Relaxed structures from a DFT study of interstitial H near the interface of amorphous HfO2 on monolayer MoS2

They can include metastable forms and reference structures, such as a clean host or a free molecule. Learned potentials proposed many of the starting structures, and made any amorphous part.

A periodic cell (H9Hf46Mo16O96S32, net moment 1 μB), relaxed in r2SCAN+rVV10:
199
Lattice="12.6898 0 0 0 10.9897 0 0 0 19.6023" pbc="T T T"
S 1.288 1.457 1.509
S 7.624 1.453 1.529
S 10.824 1.464 1.534
S 6.045 4.189 1.539
S 9.246 4.179 1.525
S 12.426 4.178 1.527
S 1.319 6.924 1.506
S 10.831 6.924 1.477
S 7.637 6.95 1.5
S 2.902 9.683 1.491
S 9.234 9.726 1.507
S 12.427 9.701 1.473
S 4.472 1.461 1.588
S 2.897 4.183 1.575
S 4.459 6.961 1.551
S 6.05 9.731 1.566
Mo 2.844 0.509 3.037
Mo 9.234 6.032 3.047
Mo 1.311 8.763 3.043
Mo 10.841 8.768 3.017
Mo 9.232 0.548 3.074
Mo 12.405 0.523 3.068
Mo 6.072 0.554 3.144
Mo 1.306 3.271 3.115
Mo 4.488 3.293 3.142
Mo 7.654 3.29 3.08
Mo 10.831 3.289 3.097
Mo 2.892 6.029 3.102
Mo 6.066 6.04 3.076
Mo 12.415 6.024 3.06
Mo 4.474 8.79 3.101
Mo 7.646 8.78 3.062
S 1.287 1.417 4.632
S 10.812 1.439 4.643
S 6.094 4.234 4.648
S 9.239 4.222 4.635
S 12.41 4.218 4.649
S 10.814 6.95 4.584
S 1.3 6.952 4.631
S 4.488 6.953 4.648
S 7.664 6.957 4.615
S 2.87 9.688 4.63
S 9.259 9.663 4.569
S 12.417 9.658 4.58
S 7.675 1.471 4.66
S 2.888 4.21 4.682
S 6.078 9.677 4.666
S 4.561 1.51 4.808
H 5.309 2.021 5.866
H 9.023 10.111 6.681
H 11.254 7.422 6.978
O 2.51 2.028 7.218
H 9.022 3.398 7.157
O 12.073 2.568 7.337
O 11.902 10.655 7.268
H 6.303 5.41 7.418
O 12.134 7.5 7.369
O 9.152 10.786 7.358
Hf 10.732 1.189 7.547
O 6.707 6.285 7.548
O 1.6 4.753 7.611
O 3.648 6.605 7.623
O 5.332 3.841 7.765
O 4.307 9.779 7.815
O 8.951 2.802 7.923
O 1.904 9.763 7.961
O 5.18 1.074 8.228
Hf 3.095 0.495 8.314
Hf 1.052 2.842 8.337
Hf 3.603 4.712 8.263
O 11.014 4.974 8.342
Hf 12.656 9.274 8.404
O 7.567 8.962 8.473
Hf 0.102 5.805 8.562
Hf 3.256 8.203 8.631
Hf 6.609 2.576 8.664
Hf 5.981 10.194 8.841
O 1.298 7.495 9.054
O 7.499 0.662 9.247
O 1.05 1.095 9.287
Hf 7.204 7.027 9.258
O 10.472 0.704 9.444
O 9.114 6.418 9.423
O 10.707 8.835 9.408
Hf 9.102 10.048 9.405
O 2.983 3.185 9.575
O 7.471 4.392 9.555
Hf 9.609 4.388 9.61
O 5.299 8.072 9.57
O 0.587 4.24 9.897
O 3.713 5.537 10.147
O 3.174 0.164 10.315
O 12.194 6.531 10.44
O 0.445 9.689 10.355
O 5.946 2.523 10.519
O 11.122 3.178 10.579
O 3.059 8.275 10.761
O 8.443 8.525 10.847
O 5.792 10.558 10.774
Hf 10.216 7.339 10.94
O 8.556 2.638 11.005
O 6.505 6.213 11.094
Hf 1.167 0.506 11.187
Hf 0.881 7.919 11.173
Hf 10.312 1.555 11.322
Hf 4.621 6.955 11.299
O 8.877 10.919 11.314
Hf 7.103 1.049 11.43
Hf 2.943 3.983 11.437
O 10.26 5.326 11.38
Hf 6.847 4.149 11.556
Hf 12.204 4.661 11.633
Hf 4.041 10.174 11.856
O 1.518 5.424 11.955
O 1.795 2.288 12.085
O 11.646 8.25 12.127
O 12.052 0.746 12.197
O 4.886 4.245 12.274
O 5.244 8.59 12.483
O 2.077 10.234 12.486
Hf 8.269 9.286 12.762
O 4.551 0.612 13.047
O 6.864 2.424 13.039
O 8.204 4.668 13.03
O 9.289 7.382 12.988
O 1.518 7.876 13.031
O 3.765 6.542 13.139
O 7.144 10.868 13.185
O 9.816 1.683 13.301
O 12.319 3.566 13.363
O 9.966 9.821 13.521
O 12.207 6.14 13.641
O 2.793 4.014 13.675
Hf 1.801 6.063 13.986
Hf 11.193 0.345 14.14
Hf 1.336 2.583 14.137
Hf 11.073 7.93 14.061
O 6.035 5.945 14.19
Hf 8.548 3.01 14.284
Hf 5.041 7.742 14.334
Hf 4.652 4.459 14.442
Hf 8.069 6.278 14.391
O 7.201 8.309 14.393
Hf 1.618 9.443 14.382
Hf 5.91 0.879 14.453
O 12.268 9.576 14.554
O 1.723 0.53 14.664
O 3.574 9.095 14.835
O 4.801 2.496 15.132
O 10.011 6.16 15.129
Hf 11.582 4.772 15.165
O 12.458 1.75 15.344
O 0.952 4.555 15.317
O 1.388 7.524 15.376
O 7.538 1.782 15.539
O 10.201 3.263 15.459
O 7.825 4.521 15.51
O 3.451 5.817 15.472
O 5.724 10.295 15.673
O 10.196 0.526 15.811
O 9.933 8.705 15.877
O 2.277 2.586 16.104
O 12.004 6.555 16.39
O 5.263 7.792 16.36
O 7.867 6.923 16.472
O 5.302 4.498 16.599
Hf 7.103 8.886 16.589
O 1.657 9.668 16.641
Hf 1.292 0.711 16.713
Hf 3.915 9.507 16.847
Hf 11.238 2.085 17.035
Hf 4.246 2.454 17.097
Hf 10.187 7.104 17.104
O 11.846 4.088 17.154
Hf 0.84 7.726 17.241
O 8.093 10.523 17.169
O 3.355 0.522 17.296
Hf 1.239 3.98 17.287
Hf 7.213 5.065 17.328
O 12.087 0.115 17.407
Hf 3.818 5.984 17.444
Hf 10.273 10.178 17.357
Hf 7.758 1.548 17.509
O 1.638 5.92 17.843
O 3.082 7.909 17.797
O 5.811 1.564 17.916
O 11.62 8.457 17.929
O 0.554 2.21 18.004
O 3.261 3.994 18.049
O 7.838 3.432 18.145
O 5.673 9.411 18.146
O 9.76 1.272 18.192
O 9.185 5.652 18.222
O 8.966 8.498 18.25
O 5.684 6.096 18.513
H 9.56 4.866 18.635
H 5.871 10.267 18.556
H 5.844 6.91 19.006
H 8.835 8.316 19.186

A periodic cell (H9Hf46Mo16O96S32, charge -1), relaxed in r2SCAN+rVV10:
199
Lattice="12.6898 0 0 0 10.9897 0 0 0 19.6023" pbc="T T T"
S 7.731 1.384 1.421
S 9.389 4.164 1.435
S 10.935 6.902 1.449
S 1.423 1.43 1.518
S 10.947 1.428 1.495
S 4.563 1.453 1.544
S 6.123 4.175 1.527
S 12.541 4.164 1.488
S 1.425 6.921 1.497
S 7.719 6.902 1.486
S 3.011 9.696 1.511
S 6.149 9.677 1.522
S 9.343 9.672 1.47
S 12.544 9.677 1.461
S 3.006 4.17 1.567
S 4.56 6.93 1.562
Mo 7.785 3.241 2.905
Mo 9.325 0.511 3.01
Mo 10.934 3.268 3.04
Mo 9.337 5.985 3.003
Mo 12.516 6.005 3.035
Mo 7.743 8.741 3.032
Mo 10.947 8.742 2.994
Mo 1.416 8.753 3.044
Mo 2.986 0.521 3.094
Mo 6.172 0.519 3.058
Mo 12.515 0.497 3.051
Mo 1.396 3.255 3.088
Mo 4.581 3.284 3.148
Mo 2.978 6.013 3.099
Mo 6.142 5.989 3.11
Mo 4.576 8.772 3.084
S 10.9 6.914 4.548
S 9.352 9.647 4.532
S 1.371 1.411 4.628
S 10.887 1.417 4.59
S 7.751 1.487 4.562
S 9.287 4.161 4.559
S 12.486 4.196 4.618
S 1.384 6.933 4.623
S 4.569 6.947 4.646
S 7.78 6.922 4.594
S 12.512 9.641 4.573
S 2.979 9.668 4.636
S 6.191 9.677 4.625
S 4.589 1.409 4.654
S 2.964 4.185 4.671
S 6.018 4.285 4.858
H 5.06 4.861 5.706
H 8.973 10.106 6.65
H 11.306 7.435 6.862
H 8.96 3.386 7.134
O 2.471 2.051 7.245
O 11.866 10.659 7.264
O 9.112 10.763 7.343
O 12.023 2.567 7.351
O 12.132 7.511 7.359
Hf 10.681 1.186 7.506
H 6.275 5.391 7.5
O 1.551 4.755 7.619
O 6.666 6.279 7.571
O 3.607 6.606 7.649
O 5.293 3.857 7.836
O 4.273 9.784 7.821
O 8.906 2.807 7.915
O 1.871 9.775 7.967
Hf 3.069 0.513 8.317
O 5.139 1.076 8.267
Hf 0.998 2.845 8.347
Hf 3.55 4.71 8.276
O 10.983 4.98 8.345
Hf 12.625 9.284 8.397
O 7.53 8.957 8.476
Hf 0.064 5.816 8.561
Hf 3.217 8.214 8.636
Hf 6.572 2.567 8.66
Hf 5.946 10.194 8.844
O 1.262 7.503 9.067
O 7.469 0.652 9.246
O 1.009 1.098 9.297
Hf 7.173 7.032 9.271
O 10.421 0.714 9.415
O 9.081 6.414 9.425
O 10.677 8.834 9.41
Hf 9.07 10.045 9.389
O 2.938 3.185 9.597
O 7.445 4.387 9.567
Hf 9.577 4.382 9.604
O 5.263 8.076 9.578
O 0.548 4.248 9.903
O 3.666 5.537 10.165
O 3.138 0.168 10.321
O 12.16 6.534 10.446
O 0.407 9.696 10.357
O 5.923 2.515 10.526
O 11.09 3.175 10.58
O 3.024 8.282 10.765
O 8.408 8.519 10.846
O 5.761 10.555 10.781
Hf 10.184 7.337 10.938
O 8.528 2.627 11.004
O 6.465 6.209 11.101
Hf 1.137 0.508 11.189
Hf 0.842 7.929 11.175
Hf 10.282 1.545 11.307
Hf 4.584 6.958 11.298
O 8.85 10.908 11.307
Hf 7.079 1.043 11.429
O 10.226 5.324 11.379
Hf 2.913 3.984 11.45
Hf 6.816 4.142 11.557
Hf 12.169 4.66 11.635
Hf 4.007 10.174 11.858
O 1.479 5.415 11.969
O 1.761 2.285 12.096
O 11.61 8.253 12.129
O 12.017 0.743 12.192
O 4.856 4.229 12.283
O 5.207 8.589 12.489
O 2.041 10.227 12.488
Hf 8.233 9.278 12.761
O 6.836 2.414 13.042
O 8.175 4.659 13.028
O 9.256 7.377 12.986
O 1.482 7.872 13.034
O 4.515 0.604 13.057
O 3.729 6.537 13.134
O 7.114 10.863 13.186
O 9.782 1.678 13.292
O 12.283 3.566 13.367
O 9.929 9.818 13.518
O 12.17 6.14 13.647
O 2.759 4.012 13.687
Hf 1.766 6.062 13.991
Hf 11.155 0.344 14.135
Hf 1.299 2.582 14.142
Hf 11.035 7.928 14.063
O 6.001 5.942 14.183
Hf 8.513 2.999 14.287
Hf 5.005 7.736 14.337
Hf 4.62 4.455 14.448
Hf 8.034 6.271 14.388
O 7.166 8.302 14.39
Hf 1.58 9.44 14.384
Hf 5.881 0.872 14.458
O 12.231 9.575 14.549
O 1.686 0.526 14.664
O 3.534 9.085 14.837
O 4.763 2.486 15.129
O 9.976 6.154 15.129
Hf 11.546 4.768 15.17
O 12.421 1.746 15.343
O 0.917 4.555 15.323
O 1.34 7.523 15.38
O 7.505 1.776 15.55
O 10.168 3.257 15.457
O 7.786 4.513 15.502
O 3.421 5.828 15.469
O 5.686 10.283 15.665
O 10.162 0.52 15.805
O 9.902 8.697 15.868
O 2.236 2.582 16.105
O 11.966 6.545 16.403
O 5.225 7.785 16.361
O 7.831 6.911 16.46
O 5.266 4.493 16.582
Hf 7.064 8.872 16.601
O 1.616 9.664 16.642
Hf 1.254 0.707 16.714
Hf 3.878 9.504 16.848
Hf 11.2 2.078 17.037
Hf 4.207 2.451 17.093
Hf 10.146 7.101 17.104
O 8.056 10.517 17.146
O 11.81 4.079 17.154
Hf 0.8 7.723 17.248
O 3.318 0.518 17.288
Hf 1.201 3.975 17.294
Hf 7.185 5.053 17.326
O 12.05 0.108 17.399
Hf 3.784 5.984 17.446
Hf 10.232 10.175 17.357
Hf 7.718 1.534 17.528
O 1.601 5.918 17.838
O 3.041 7.906 17.793
O 5.769 1.561 17.91
O 11.572 8.459 17.925
O 0.516 2.201 18.004
O 3.224 3.994 18.035
O 7.815 3.42 18.13
O 5.628 9.417 18.137
O 9.728 1.253 18.184
O 9.145 5.646 18.206
O 8.902 8.492 18.229
O 5.654 6.061 18.49
H 5.821 10.26 18.574
H 9.515 4.899 18.694
H 5.803 6.746 19.153
H 8.763 8.323 19.168

A periodic cell (H9Hf46Mo16O96S32, charge -1), relaxed in r2SCAN+rVV10:
199
Lattice="12.6898 0 0 0 10.9897 0 0 0 19.6023" pbc="T T T"
S 1.012 1.14 1.516
S 4.187 1.161 1.527
S 7.37 1.168 1.532
S 2.593 3.9 1.508
S 5.763 3.911 1.514
S 8.956 3.923 1.537
S 12.107 3.917 1.502
S 1.018 6.665 1.51
S 4.17 6.655 1.523
S 7.37 6.676 1.537
S 10.537 6.677 1.524
S 2.608 9.413 1.517
S 12.123 9.42 1.525
S 10.54 1.17 1.576
S 5.774 9.408 1.555
S 8.942 9.437 1.588
Mo 1.009 2.988 3.044
Mo 2.6 0.247 3.086
Mo 12.134 0.243 3.103
Mo 5.775 0.253 3.094
Mo 8.941 0.273 3.125
Mo 4.174 3.003 3.087
Mo 7.354 3.009 3.072
Mo 10.541 3.022 3.098
Mo 2.601 5.723 3.078
Mo 5.768 5.742 3.076
Mo 8.95 5.757 3.086
Mo 12.127 5.75 3.067
Mo 1.025 8.49 3.073
Mo 4.184 8.486 3.08
Mo 7.346 8.491 3.108
Mo 10.552 8.495 3.089
S 1.023 1.172 4.64
S 4.184 1.164 4.644
S 2.603 3.912 4.648
S 5.751 3.925 4.642
S 8.936 3.933 4.646
S 12.145 3.939 4.625
S 4.183 6.635 4.636
S 1.029 6.654 4.629
S 7.354 6.655 4.639
S 10.545 6.659 4.638
S 2.606 9.397 4.643
S 8.946 9.392 4.638
S 12.144 9.393 4.634
S 7.34 1.194 4.662
S 10.548 1.192 4.666
S 5.759 9.405 4.664
H 3.885 4.66 6.046
H 9.004 10.144 6.691
H 11.344 7.467 7.003
O 2.508 2.017 7.146
H 9.083 3.436 7.154
O 12.142 2.602 7.324
O 12.029 10.707 7.278
O 12.225 7.547 7.392
O 9.262 10.792 7.357
Hf 10.82 1.21 7.518
H 6.43 5.453 7.489
O 1.633 4.821 7.585
O 6.774 6.361 7.599
O 3.72 6.76 7.595
O 5.523 3.952 7.832
O 4.398 9.852 7.842
O 9.027 2.862 7.938
Hf 3.727 4.816 8.037
O 2.002 9.836 8.005
Hf 3.196 0.575 8.31
O 5.274 1.15 8.258
Hf 1.146 2.901 8.284
O 11.164 4.999 8.398
Hf 0.075 9.331 8.435
O 7.643 9.039 8.479
Hf 0.215 5.884 8.574
Hf 6.719 2.644 8.668
Hf 3.359 8.279 8.694
Hf 6.064 10.272 8.869
O 1.387 7.569 9.084
O 7.605 0.714 9.258
O 1.156 1.194 9.31
Hf 7.292 7.121 9.287
O 10.562 0.767 9.43
O 3.123 3.269 9.422
O 9.216 6.48 9.418
O 10.8 8.899 9.422
Hf 9.191 10.112 9.408
Hf 9.699 4.445 9.635
O 7.582 4.47 9.587
O 5.376 8.142 9.616
O 0.837 4.305 10.001
O 3.711 5.687 10.057
O 3.27 0.207 10.313
O 12.26 6.593 10.44
O 0.541 9.748 10.383
O 6.053 2.598 10.532
O 11.262 3.256 10.58
O 3.145 8.326 10.841
O 8.529 8.598 10.846
O 5.899 10.646 10.804
Hf 10.299 7.408 10.94
O 8.684 2.709 10.991
O 6.615 6.309 11.106
Hf 1.273 0.569 11.191
Hf 2.864 4.12 11.23
Hf 0.973 7.954 11.205
O 8.987 -0.001 11.319
Hf 10.428 1.627 11.302
Hf 4.688 6.918 11.337
Hf 7.218 1.137 11.428
O 10.337 5.389 11.402
Hf 6.9 4.246 11.545
Hf 12.284 4.754 11.649
Hf 4.134 10.196 11.842
O 1.567 5.646 11.946
O 1.867 2.381 12.047
O 11.726 8.319 12.129
O 12.15 0.821 12.2
O 4.914 4.501 12.162
O 5.364 8.636 12.467
O 2.185 10.326 12.509
Hf 8.356 9.377 12.759
O 6.925 2.532 13.023
O 8.27 4.762 13.023
O 9.371 7.47 12.989
O 4.624 0.632 13.064
O 1.57 7.991 13.073
O 3.838 6.667 13.224
O 7.256 10.979 13.195
O 9.909 1.779 13.284
O 12.412 3.664 13.362
O 10.054 9.91 13.519
O 2.838 4.142 13.594
O 12.278 6.232 13.663
Hf 1.868 6.166 14.001
Hf 11.286 0.442 14.131
Hf 1.435 2.688 14.108
Hf 11.153 8.028 14.061
O 6.112 6.056 14.195
Hf 8.631 3.104 14.262
Hf 5.156 7.88 14.336
Hf 5.976 0.973 14.433
Hf 4.687 4.592 14.38
Hf 8.153 6.367 14.39
O 7.31 8.41 14.406
Hf 1.703 9.549 14.396
O 12.35 9.676 14.56
O 1.813 0.636 14.659
O 3.653 9.181 14.846
O 4.874 2.623 15.07
O 10.095 6.261 15.138
Hf 11.66 4.866 15.182
O 12.548 1.85 15.331
O 1.026 4.646 15.315
O 10.283 3.356 15.45
O 1.462 7.62 15.403
O 7.622 1.881 15.515
O 7.924 4.615 15.505
O 3.482 5.841 15.508
O 5.815 10.363 15.633
O 10.281 0.624 15.798
O 10.029 8.796 15.871
O 2.376 2.698 16.08
O 12.085 6.627 16.431
O 5.348 7.885 16.377
O 7.953 7.019 16.479
O 5.388 4.588 16.584
Hf 7.187 8.984 16.595
Hf 1.39 0.818 16.703
O 1.739 9.772 16.653
Hf 3.997 9.604 16.848
Hf 11.33 2.177 17.025
Hf 4.342 2.581 17.051
Hf 10.265 7.197 17.113
O 11.935 4.169 17.159
O 8.184 10.623 17.153
O 3.451 0.628 17.257
Hf 1.336 4.078 17.28
Hf 7.288 5.154 17.317
Hf 0.925 7.819 17.262
Hf 10.366 10.272 17.333
O 12.174 0.219 17.402
Hf 7.844 1.647 17.478
Hf 3.9 6.074 17.457
O 3.162 8.007 17.801
O 5.891 1.643 17.861
O 1.724 6.012 17.863
O 11.702 8.56 17.925
O 0.665 2.306 17.997
O 3.354 4.084 18.048
O 7.888 3.519 18.142
O 5.755 9.58 18.126
O 9.841 1.389 18.17
O 9.269 5.721 18.209
O 9.058 8.603 18.24
O 5.765 6.165 18.512
H 5.932 10.471 18.471
H 9.645 4.943 18.635
H 5.94 6.915 19.092
H 8.946 8.543 19.197

A periodic cell (H9Hf46Mo16O96S32, net moment 1 μB), relaxed in r2SCAN+rVV10:
199
Lattice="12.6898 0 0 0 10.9897 0 0 0 19.6023" pbc="T T T"
S 1.408 1.504 1.527
S 4.557 1.513 1.532
S 7.727 1.501 1.493
S 10.933 1.508 1.529
S 6.145 4.239 1.516
S 9.349 4.219 1.51
S 12.521 4.225 1.516
S 1.414 6.988 1.497
S 4.547 7.021 1.538
S 7.732 6.99 1.483
S 10.928 6.966 1.463
S 3.002 9.765 1.508
S 6.147 9.768 1.527
S 9.339 9.767 1.482
S 12.536 9.753 1.463
S 2.984 4.244 1.552
Mo 9.317 0.592 3.048
Mo 9.328 6.068 3.028
Mo 12.513 6.072 3.045
Mo 1.411 8.824 3.039
Mo 7.734 8.827 3.033
Mo 10.947 8.814 2.996
Mo 2.978 0.59 3.087
Mo 6.154 0.594 3.077
Mo 12.512 0.563 3.063
Mo 1.402 3.325 3.1
Mo 4.571 3.337 3.093
Mo 7.747 3.331 3.052
Mo 10.925 3.335 3.086
Mo 2.985 6.082 3.084
Mo 6.152 6.086 3.051
Mo 4.574 8.845 3.08
S 9.352 9.708 4.534
S 1.375 1.478 4.628
S 4.573 1.5 4.641
S 7.743 1.509 4.619
S 10.894 1.476 4.628
S 6.18 4.266 4.613
S 9.325 4.26 4.614
S 12.505 4.268 4.633
S 1.396 7.002 4.614
S 4.584 7.006 4.622
S 7.753 7.001 4.587
S 10.906 6.996 4.556
S 2.976 9.737 4.627
S 6.177 9.745 4.628
S 12.513 9.703 4.57
S 2.997 4.258 4.657
H 9.007 10.135 6.637
H 11.353 7.403 6.808
H 6.513 5.718 6.899
H 9.003 3.342 7.139
O 2.566 2.041 7.243
H 4.683 2.832 7.196
O 11.916 10.641 7.277
O 12.093 2.567 7.383
O 12.148 7.471 7.357
O 9.159 10.768 7.352
Hf 10.751 1.176 7.517
O 5.174 3.585 7.589
O 1.612 4.774 7.641
O 3.571 6.666 7.567
O 6.403 6.229 7.702
O 4.275 9.753 7.819
O 8.955 2.767 7.923
O 1.873 9.736 7.978
O 5.172 1.041 8.239
Hf 3.557 4.816 8.235
Hf 3.071 0.454 8.305
Hf 1.086 2.835 8.353
O 10.974 4.95 8.357
O 7.533 8.955 8.445
Hf 12.624 9.24 8.408
Hf 0.052 5.789 8.566
Hf 6.678 2.458 8.708
Hf 3.208 8.208 8.664
Hf 5.944 10.16 8.843
O 1.26 7.469 9.082
O 7.491 0.64 9.231
O 1.081 1.085 9.285
Hf 7.151 7.05 9.276
O 10.452 0.678 9.422
O 9.03 6.366 9.407
O 10.673 8.795 9.397
Hf 9.087 10.024 9.376
O 7.396 4.3 9.511
O 2.996 3.244 9.553
Hf 9.562 4.347 9.603
O 5.263 8.094 9.596
O 0.576 4.218 9.912
O 3.648 5.606 10.101
O 3.176 0.131 10.302
O 12.135 6.504 10.426
O 0.418 9.67 10.361
O 5.918 2.465 10.518
O 11.085 3.158 10.576
O 3.024 8.266 10.796
O 8.384 8.488 10.817
O 5.802 10.535 10.784
Hf 10.163 7.307 10.93
O 8.52 2.598 10.97
O 6.465 6.184 11.071
Hf 1.15 0.484 11.19
Hf 0.83 7.885 11.184
Hf 10.29 1.52 11.301
Hf 4.585 6.94 11.327
O 8.844 10.882 11.294
Hf 2.869 4.003 11.413
O 10.207 5.299 11.369
Hf 7.081 1.022 11.473
Hf 6.789 4.123 11.541
Hf 12.156 4.645 11.632
O 1.466 5.461 11.942
Hf 4.029 10.153 11.853
O 1.767 2.29 12.062
O 11.59 8.222 12.107
O 12.029 0.732 12.183
O 4.823 4.271 12.22
O 5.238 8.573 12.484
O 2.072 10.245 12.495
Hf 8.224 9.259 12.751
O 4.565 0.595 13.027
O 6.818 2.423 13.032
O 8.152 4.65 13.005
O 9.242 7.363 12.969
O 1.462 7.886 13.039
O 3.715 6.554 13.148
O 7.148 10.864 13.223
O 9.771 1.665 13.274
O 12.287 3.558 13.351
O 9.924 9.8 13.502
O 12.164 6.131 13.635
O 2.746 4.021 13.656
Hf 1.753 6.067 13.992
Hf 11.147 0.335 14.134
Hf 1.301 2.579 14.132
Hf 11.026 7.923 14.057
O 5.988 5.935 14.163
Hf 8.511 3 14.277
Hf 5.011 7.741 14.347
Hf 4.604 4.457 14.44
Hf 8.026 6.262 14.38
O 7.167 8.291 14.391
Hf 1.582 9.444 14.387
Hf 5.878 0.863 14.477
O 12.227 9.57 14.532
O 1.689 0.53 14.658
O 3.536 9.085 14.834
O 4.752 2.483 15.112
O 9.97 6.153 15.116
Hf 11.541 4.766 15.166
O 12.417 1.743 15.328
O 0.91 4.55 15.311
O 10.165 3.253 15.439
O 1.343 7.521 15.38
O 7.504 1.775 15.535
O 7.782 4.51 15.49
O 3.405 5.806 15.469
O 5.681 10.264 15.667
O 10.155 0.516 15.798
O 9.899 8.694 15.864
O 2.234 2.586 16.093
O 11.961 6.546 16.391
O 5.222 7.769 16.365
O 7.829 6.903 16.458
O 5.262 4.488 16.567
Hf 7.068 8.864 16.609
O 1.615 9.664 16.635
Hf 1.254 0.708 16.709
Hf 3.876 9.501 16.852
Hf 11.2 2.073 17.029
Hf 4.204 2.452 17.085
O 11.804 4.077 17.144
Hf 10.144 7.098 17.101
O 8.054 10.514 17.14
Hf 0.796 7.721 17.249
O 3.317 0.518 17.28
Hf 1.197 3.975 17.287
Hf 7.181 5.049 17.321
O 12.049 0.106 17.385
Hf 3.779 5.981 17.444
Hf 10.232 10.171 17.357
Hf 7.722 1.533 17.513
O 1.596 5.915 17.834
O 3.035 7.903 17.79
O 5.772 1.562 17.888
O 11.57 8.455 17.921
O 0.512 2.2 17.993
O 3.221 3.99 18.032
O 7.822 3.417 18.119
O 5.63 9.397 18.141
O 9.728 1.247 18.179
O 9.14 5.644 18.206
O 8.903 8.492 18.231
O 5.647 6.043 18.496
H 5.827 10.227 18.599
H 9.51 4.89 18.681
H 5.799 6.752 19.134
H 8.765 8.318 19.169
